Relaxed crystal structures

TcSi23O44(BO3) (P1), relaxed in r2SCAN:
{"group": "P1", "cell": {"a": 9.83, "b": 9.89, "c": 10.859, "alpha": 89.39, "beta": 89.74, "gamma": 119.5}, "sites": [["Tc", "1a", 1.0118, 0.1893, 0.0375], ["B", "1a", 0.9878, 0.9668, 0.985], ["Si", "1a", 0.4975, 0.0049, 1.0011], ["Si", "1a", 0.0073, 0.5105, 0.0034], ["Si", "1a", 0.5098, 0.5044, 1.0038], ["Si", "1a", 0.996, 0.0029, 0.5009], ["Si", "1a", 0.501, 0.0011, 0.5001], ["Si", "1a", 0.0039, 0.5028, 0.5003], ["Si", "1a", 0.5002, 0.4977, 0.5043], ["Si", "1a", 0.2391, 0.2732, 0.1675], ["Si", "1a", 0.732, 0.2696, 0.1664], ["Si", "1a", 0.2377, 0.772, 0.1736], ["Si", "1a", 0.7472, 0.7722, 0.1597], ["Si", "1a", 0.2296, 0.2611, 0.6667], ["Si", "1a", 0.7404, 0.2611, 0.6671], ["Si", "1a", 0.2352, 0.7644, 0.6682], ["Si", "1a", 0.7311, 0.7579, 0.6677], ["Si", "1a", 0.2599, 0.0303, 0.337], ["Si", "1a", 0.7656, 0.0303, 0.3296], ["Si", "1a", 0.2781, 0.5441, 0.3396], ["Si", "1a", 0.7667, 0.5338, 0.3333], ["Si", "1a", 0.2506, 0.0207, 0.8361], ["Si", "1a", 0.7558, 0.0125, 0.831], ["Si", "1a", 0.2672, 0.5268, 0.8342], ["Si", "1a", 0.7737, 0.5314, 0.8328], ["O", "1a", 0.3901, 0.3445, 0.0718], ["O", "1a", 0.8718, 0.345, 0.0615], ["O", "1a", 0.3714, 0.8459, 0.0681], ["O", "1a", 0.8776, 0.8358, 0.053], ["O", "1a", 0.3619, 0.3349, 0.5591], ["O", "1a", 0.8733, 0.341, 0.5613], ["O", "1a", 0.3723, 0.8409, 0.5649], ["O", "1a", 0.8568, 0.8428, 0.558], ["O", "1a", 0.1379, 0.4743, 0.441], ["O", "1a", 0.6332, 0.4711, 0.4398], ["O", "1a", 0.129, 0.9698, 0.4458], ["O", "1a", 0.6308, 0.97, 0.4345], ["O", "1a", 0.133, 0.4664, 0.9438], ["O", "1a", 0.6446, 0.479, 0.9409], ["O", "1a", 0.1152, 0.955, 0.9385], ["O", "1a", 0.6323, 0.9762, 0.9423], ["O", "1a", 0.5753, 0.142, 0.1016], ["O", "1a", 0.0815, 0.6347, 0.1112], ["O", "1a", 0.5833, 0.6435, 0.102], ["O", "1a", 0.0674, 0.1331, 0.6067], ["O", "1a", 0.5803, 0.1339, 0.6038], ["O", "1a", 0.0767, 0.6336, 0.6055], ["O", "1a", 0.5724, 0.6158, 0.6172], ["O", "1a", 0.4223, 0.0574, 0.3959], ["O", "1a", 0.9276, 0.0637, 0.3917], ["O", "1a", 0.4372, 0.5762, 0.4059], ["O", "1a", 0.9271, 0.5585, 0.3935], ["O", "1a", 0.4152, 0.0532, 0.8951], ["O", "1a", 0.9146, 0.0253, 0.8863], ["O", "1a", 0.4257, 0.5514, 0.8959], ["O", "1a", 0.9376, 0.5658, 0.8934], ["O", "1a", 0.2409, 0.4256, 0.2296], ["O", "1a", 0.7096, 0.4048, 0.2259], ["O", "1a", 0.2023, 0.9009, 0.2305], ["O", "1a", 0.7207, 0.9077, 0.2193], ["O", "1a", 0.2051, 0.3958, 0.7293], ["O", "1a", 0.7159, 0.3928, 0.7341], ["O", "1a", 0.2042, 0.8951, 0.7271], ["O", "1a", 0.685, 0.8775, 0.7303], ["O", "1a", 0.2852, 0.1909, 0.279], ["O", "1a", 0.7903, 0.1917, 0.2695], ["O", "1a", 0.2976, 0.7048, 0.284], ["O", "1a", 0.7957, 0.6947, 0.272], ["O", "1a", 0.2819, 0.1832, 0.774], ["O", "1a", 0.7965, 0.1776, 0.7683], ["O", "1a", 0.2894, 0.6867, 0.7762], ["O", "1a", 0.8041, 0.6907, 0.7676]]}
